KInPo (P21/m)

The starting structure is a guess, made by putting other elements into another crystal's structure, with its cell estimated from like compounds, by learned potentials and a fit to DFT's volumes.

How was it computed?
Structure relaxed by PBEsol in the program VASP. Also run on that structure: the hybrid HSE06 (VASP). Relaxed separately: the machine-learned potential PET-MAD-S 1.6 and r2SCAN (VASP).

Computing times, on virtual CPUs of a shared Intel Xeon server
Method | k-points | One run
PBEsol (VASP) | 6×5×3 | 2.3 min on 1 CPU
r2SCAN (VASP) | 6×5×3 | 2.8 min on 2 CPUs
MVS (VASP) | 6×5×3 | 6.8 min on 2 CPUs
HSE06 (VASP) | 3×3×2 | 1.8 min on 8 CPUs
PET-MAD-S 1.6 | n/a | under 1 s on 1 CPU
One run is the wall time to compute the 6-atom cell from scratch, at fixed geometry with those k-points, plus any analysis of its bands, orbitals and charges, which differs between methods.

The relaxed crystal lies within 0.1 Å of the higher symmetry Cmcm. In a test of crystals so near a higher symmetry, about one in twenty had stopped over 1 meV per atom short of its minimum. Spin-orbit coupling splits the 6p bands of Po by 2 eV or more, so the gaps, masses and densities of states of a method without it are rough. A review of the runs doubts the band gap from HSE06 (VASP), as the k-points may have missed a band edge, or a crossing of bands.

Where are the atoms?
The crystal is monoclinic (P21/m). Its primitive cell in extended XYZ format, in Å:
6
Lattice="4.5151 0 -0.0039 0 5.3861 0 -2.2393 0 9.4526" pbc="T T T"
K 0.004 1.347 3.228
K 2.272 4.04 6.221
In 2.275 1.347 8.887
In 0 4.04 0.562
Po 0.015 1.347 6.88
Po 2.261 4.04 2.569

What is known of its stability?
At 0 K, PBEsol finds no imaginary vibration at the zone centre.

What does the calculation predict?
Property | Method and value
Band gap (eV) | PBEsol gives 0.00, HSE06 gives 0.21, r2SCAN gives 0.00
Formation energy (eV/atom) | PBEsol gives −0.513, PET-MAD-S 1.6 gives −0.727, r2SCAN gives −0.718
Volume per atom (Å³) | PBEsol gives 38.31, PET-MAD-S 1.6 gives 38.80, r2SCAN gives 39.24
Bulk modulus (GPa) | PBEsol gives 18, PET-MAD-S 1.6 gives 20
Shear modulus (GPa) | PBEsol gives 8, PET-MAD-S 1.6 gives 10
Debye temperature from elasticity (K) | PBEsol gives 124, PET-MAD-S 1.6 gives 137

It has no band gap in PBEsol. MVS in the program VASP disagrees on the band gap, giving 0.56 eV.